Relaxed surfaces of HfO2 (Pca21)

Miller indices refer to the conventional cell with roughly a = 5.2 Å, b = 5.0 Å, c = 5.0 Å. A slab's termination, or an adsorbate's site, needn't be the most stable one. Unless it was free, the lattice is the bulk crystal's, which may come from another functional.

A (210) slab with F added as an adsorbate (1 F, 16 Hf and 32 O atoms, net moment 0.9 μB), relaxed in r2SCAN with the first 28 atoms held:
49
Lattice="5.0597 0 0 0 11.347 0 0 0 23.5412" pbc="T T F"
O 3.923 4.419 6.141
O 4.146 10.203 6.131
Hf 4.951 5.949 6.799
O 3.716 7.527 6.911
Hf 2.999 0.199 6.959
O 4.149 1.808 7.091
O 1.137 7.665 7.102
O 1.639 1.855 7.186
Hf 2.824 3.467 7.516
O 1.64 5.196 7.536
Hf 4.933 9.148 7.627
O 1.576 10.41 7.844
Hf 2.452 7.026 8.521
O 4.204 5.71 8.618
O 4.065 11.039 8.644
Hf 0.225 1.567 8.795
O 3.97 3.185 9.185
O 3.72 8.544 9.323
O 1.421 3.244 9.414
O 1.194 8.56 9.574
O 1.868 0.8 9.852
Hf 2.423 10.217 9.872
Hf 0.172 4.786 10.157
O 1.879 5.948 10.203
O 4.409 1.33 10.838
Hf 2.702 2.492 10.884
O 4.398 6.478 11.189
Hf 4.952 8.408 11.169
O 3.715 10.059 11.467
O 3.942 4.04 11.607
O 1.173 10.131 11.675
O 1.431 4.128 11.879
Hf 2.667 5.831 12.205
O 1.681 7.682 12.252
O 1.643 1.574 12.411
Hf 4.964 0.241 12.494
O 4.212 8.278 13.258
Hf 2.404 9.414 13.353
O 4.119 2.104 13.495
Hf 0.209 3.831 13.481
O 4.026 5.438 13.83
O 1.422 5.592 13.937
O 3.628 10.987 13.922
O 1.164 11.084 14.112
Hf 2.385 1.352 14.233
Hf 0.24 7.156 14.535
O 1.351 2.902 14.838
O 1.706 8.408 14.866
F 4.561 7.009 16.273

A (210) slab with F added as an adsorbate (1 F, 16 Hf and 32 O atoms, net moment 1 μB), relaxed in r2SCAN with the first 28 atoms held:
49
Lattice="5.0597 0 0 0 11.347 0 0 0 23.5412" pbc="T T F"
O 3.923 4.419 6.141
O 4.146 10.203 6.131
Hf 4.951 5.949 6.799
O 3.716 7.527 6.911
Hf 2.999 0.199 6.959
O 4.149 1.808 7.091
O 1.137 7.665 7.102
O 1.639 1.855 7.186
Hf 2.824 3.467 7.516
O 1.64 5.196 7.536
Hf 4.933 9.148 7.627
O 1.576 10.41 7.844
Hf 2.452 7.026 8.521
O 4.204 5.71 8.618
O 4.065 11.039 8.644
Hf 0.225 1.567 8.795
O 3.97 3.185 9.185
O 3.72 8.544 9.323
O 1.421 3.244 9.414
O 1.194 8.56 9.574
O 1.868 0.8 9.852
Hf 2.423 10.217 9.872
Hf 0.172 4.786 10.157
O 1.879 5.948 10.203
O 4.409 1.33 10.838
Hf 2.702 2.492 10.884
O 4.398 6.478 11.189
Hf 4.952 8.408 11.169
O 3.73 10.044 11.448
O 3.952 4.029 11.656
O 1.205 10.086 11.717
O 1.435 4.137 11.831
Hf 2.733 5.747 12.235
O 1.566 7.575 12.403
Hf 0.056 0.328 12.518
O 1.775 1.614 12.473
O 4.174 8.247 13.208
Hf 0.224 3.91 13.441
Hf 2.471 9.506 13.384
O 4.277 2.118 13.618
O 4.137 5.505 13.827
O 3.765 10.983 13.868
O 1.595 5.44 13.974
Hf 0.511 7.121 14.118
O 1.287 11.087 14.146
Hf 2.58 1.224 14.507
O 1.159 2.81 14.901
O 1.71 8.428 14.888
F 3.089 1.269 16.345

A (210) slab (16 Hf and 32 O atoms), relaxed in r2SCAN with the first 28 atoms held:
48
Lattice="5.0597 0 0 0 11.347 0 0 0 23.5412" pbc="T T F"
O 3.923 4.419 6.141
O 4.146 10.203 6.131
Hf 4.951 5.949 6.799
O 3.716 7.527 6.911
Hf 2.999 0.199 6.959
O 4.149 1.808 7.091
O 1.137 7.665 7.102
O 1.639 1.855 7.186
Hf 2.824 3.467 7.516
O 1.64 5.196 7.536
Hf 4.933 9.148 7.627
O 1.576 10.41 7.844
Hf 2.452 7.026 8.521
O 4.204 5.71 8.618
O 4.065 11.039 8.644
Hf 0.225 1.567 8.795
O 3.97 3.185 9.185
O 3.72 8.544 9.323
O 1.421 3.244 9.414
O 1.194 8.56 9.574
O 1.868 0.8 9.852
Hf 2.423 10.217 9.872
Hf 0.172 4.786 10.157
O 1.879 5.948 10.203
O 4.409 1.33 10.838
Hf 2.702 2.492 10.884
O 4.398 6.478 11.189
Hf 4.952 8.408 11.169
O 3.723 10.065 11.468
O 3.951 4.034 11.628
O 1.19 10.082 11.719
O 1.441 4.094 11.857
Hf 2.754 5.711 12.247
O 1.673 1.569 12.423
O 1.534 7.587 12.398
Hf 4.981 0.253 12.52
O 4.104 8.216 13.197
Hf 2.402 9.477 13.415
O 4.17 2.082 13.507
Hf 0.293 3.812 13.526
O 4.168 5.423 13.857
O 3.665 10.961 13.939
O 1.618 5.472 13.951
Hf 0.467 7.08 14.083
O 1.185 11.099 14.131
Hf 2.42 1.33 14.242
O 1.393 2.861 14.902
O 1.614 8.424 14.911

A (210) slab (16 Hf and 32 O atoms), relaxed in HSE06+D4 with the first 28 atoms held:
48
Lattice="5.0597 0 0 0 11.347 0 0 0 23.5412" pbc="T T F"
O 3.923 4.419 6.141
O 4.146 10.203 6.131
Hf 4.951 5.949 6.799
O 3.716 7.527 6.911
Hf 2.999 0.199 6.959
O 4.149 1.808 7.091
O 1.137 7.665 7.102
O 1.639 1.855 7.186
Hf 2.824 3.467 7.516
O 1.64 5.196 7.536
Hf 4.933 9.148 7.627
O 1.576 10.41 7.844
Hf 2.452 7.026 8.521
O 4.204 5.71 8.618
O 4.065 11.039 8.644
Hf 0.225 1.567 8.795
O 3.97 3.185 9.185
O 3.72 8.544 9.323
O 1.421 3.244 9.414
O 1.194 8.56 9.574
O 1.868 0.8 9.852
Hf 2.423 10.217 9.872
Hf 0.172 4.786 10.157
O 1.879 5.948 10.203
O 4.409 1.33 10.838
Hf 2.702 2.492 10.884
O 4.398 6.478 11.189
Hf 4.952 8.408 11.169
O 3.721 10.062 11.464
O 3.947 4.04 11.621
O 1.187 10.08 11.706
O 1.438 4.089 11.842
Hf 2.749 5.712 12.226
O 1.669 1.567 12.41
O 1.534 7.593 12.386
Hf 4.982 0.255 12.506
O 4.109 8.222 13.184
Hf 2.404 9.48 13.397
O 4.159 2.087 13.483
Hf 0.284 3.817 13.506
O 4.164 5.43 13.84
O 1.607 5.471 13.919
O 3.661 10.971 13.918
Hf 0.466 7.08 14.065
O 1.189 11.099 14.107
Hf 2.419 1.331 14.224
O 1.384 2.858 14.874
O 1.612 8.422 14.887
